Relaxed crystal structures

WP2 (C2/m), relaxed in PBE:
{"group": "C2/m", "cell": {"a": 8.528, "b": 3.19, "c": 7.503, "beta": 119.2}, "sites": [["W", "4i", 0.1577, 0, 0.2064], ["P", "4i", 0.1384, 0, 0.525], ["P", "4i", 0.3996, 0, 0.1004]]}

WNiP2 (P63/mmc), relaxed in PBE:
{"group": "P6_3/mmc", "cell": {"a": 3.351, "c": 11.227}, "sites": [["Ni", "2a", 0, 0, 0], ["W", "2b", 0, 0, 0.25], ["P", "4f", "1/3", "2/3", 0.113]]}

W2BP (Amm2), no spin, relaxed in PBE:
{"group": "Amm2", "cell": {"a": 3.12, "b": 3.176, "c": 20.279}, "sites": [["W", "2a", 0, 0, 0], ["W", "2b", 0.5, 0, 0.1228], ["W", "2a", 0, 0, 0.2657], ["W", "2b", 0.5, 0, 0.4072], ["B", "2b", 0.5, 0, 0.5329], ["B", "2a", 0, 0, 0.5837], ["P", "2b", 0.5, 0, 0.7159], ["P", "2a", 0, 0, 0.858]]}

W3BP2 (Amm2), relaxed in PBE:
{"group": "Amm2", "cell": {"a": 3.17, "b": 3.211, "c": 31.273}, "sites": [["W", "2a", 0, 0, 0], ["W", "2b", 0.5, 0, 0.0785], ["W", "2b", 0.5, 0, 0.6688], ["W", "2b", 0.5, 0, 0.2599], ["W", "2b", 0.5, 0, 0.8506], ["W", "2b", 0.5, 0, 0.4417], ["B", "2b", 0.5, 0, 0.5214], ["B", "2a", 0, 0, 0.5537], ["P", "2a", 0, 0, 0.1388], ["P", "2a", 0, 0, 0.7292], ["P", "2a", 0, 0, 0.3199], ["P", "2a", 0, 0, 0.9105]]}

TaW2BP2 (Amm2), relaxed in PBE:
{"group": "Amm2", "cell": {"a": 3.186, "b": 3.243, "c": 31.535}, "sites": [["Ta", "2a", 0, 0, 0], ["Ta", "2b", 0.5, 0, 0.0821], ["W", "2b", 0.5, 0, 0.6742], ["W", "2b", 0.5, 0, 0.2637], ["W", "2b", 0.5, 0, 0.8533], ["W", "2b", 0.5, 0, 0.4427], ["B", "2b", 0.5, 0, 0.5239], ["B", "2a", 0, 0, 0.5541], ["P", "2a", 0, 0, 0.1437], ["P", "2a", 0, 0, 0.7337], ["P", "2a", 0, 0, 0.3232], ["P", "2a", 0, 0, 0.9123]]}

Ta3W3B2P4 (Amm2), no spin, relaxed in PBE:
{"group": "Amm2", "cell": {"a": 3.21, "b": 3.256, "c": 31.555}, "sites": [["Ta", "2a", 0, 0, 0], ["Ta", "2b", 0.5, 0, 0.0821], ["W", "2b", 0.5, 0, 0.6738], ["W", "2b", 0.5, 0, 0.2624], ["W", "2b", 0.5, 0, 0.8519], ["Ta", "2b", 0.5, 0, 0.4409], ["B", "2b", 0.5, 0, 0.5234], ["B", "2a", 0, 0, 0.5542], ["P", "2a", 0, 0, 0.1435], ["P", "2a", 0, 0, 0.733], ["P", "2a", 0, 0, 0.3221], ["P", "2a", 0, 0, 0.9109]]}

TaW2Co3P3 (Amm2), relaxed in PBE:
{"group": "Amm2", "cell": {"a": 3.762, "b": 10.226, "c": 5.834}, "sites": [["Ta", "2b", 0.5, 0, 0.581], ["W", "4e", 0.5, 0.2943, 0.6936], ["Co", "2a", 0, 0, 0.2531], ["Co", "4d", 0, 0.1292, 0.8612], ["P", "2b", 0.5, 0, 0.0021], ["P", "4d", 0, 0.3294, -0.0115]]}

TaCoP (Pnma), no spin, relaxed in PBE:
{"group": "Pnma", "cell": {"a": 6.11, "b": 3.597, "c": 6.952}, "sites": [["Ta", "4c", 0.0253, 0.25, 0.6722], ["Co", "4c", 0.1481, 0.25, 0.0635], ["P", "4c", 0.7787, 0.25, 0.121]]}

W2FeCoP2 (Pmc21), relaxed in PBE:
{"group": "Pmc2_1", "cell": {"a": 3.746, "b": 6.723, "c": 5.809}, "sites": [["W", "2a", 0, 0.4187, 0.03], ["W", "2b", 0.5, 0.0788, 0.9673], ["Fe", "2a", 0, 0.8139, 0.1351], ["Co", "2b", 0.5, 0.6796, 0.8563], ["P", "2a", 0, 0.8753, 0.7644], ["P", "2b", 0.5, 0.6305, 0.2287]]}
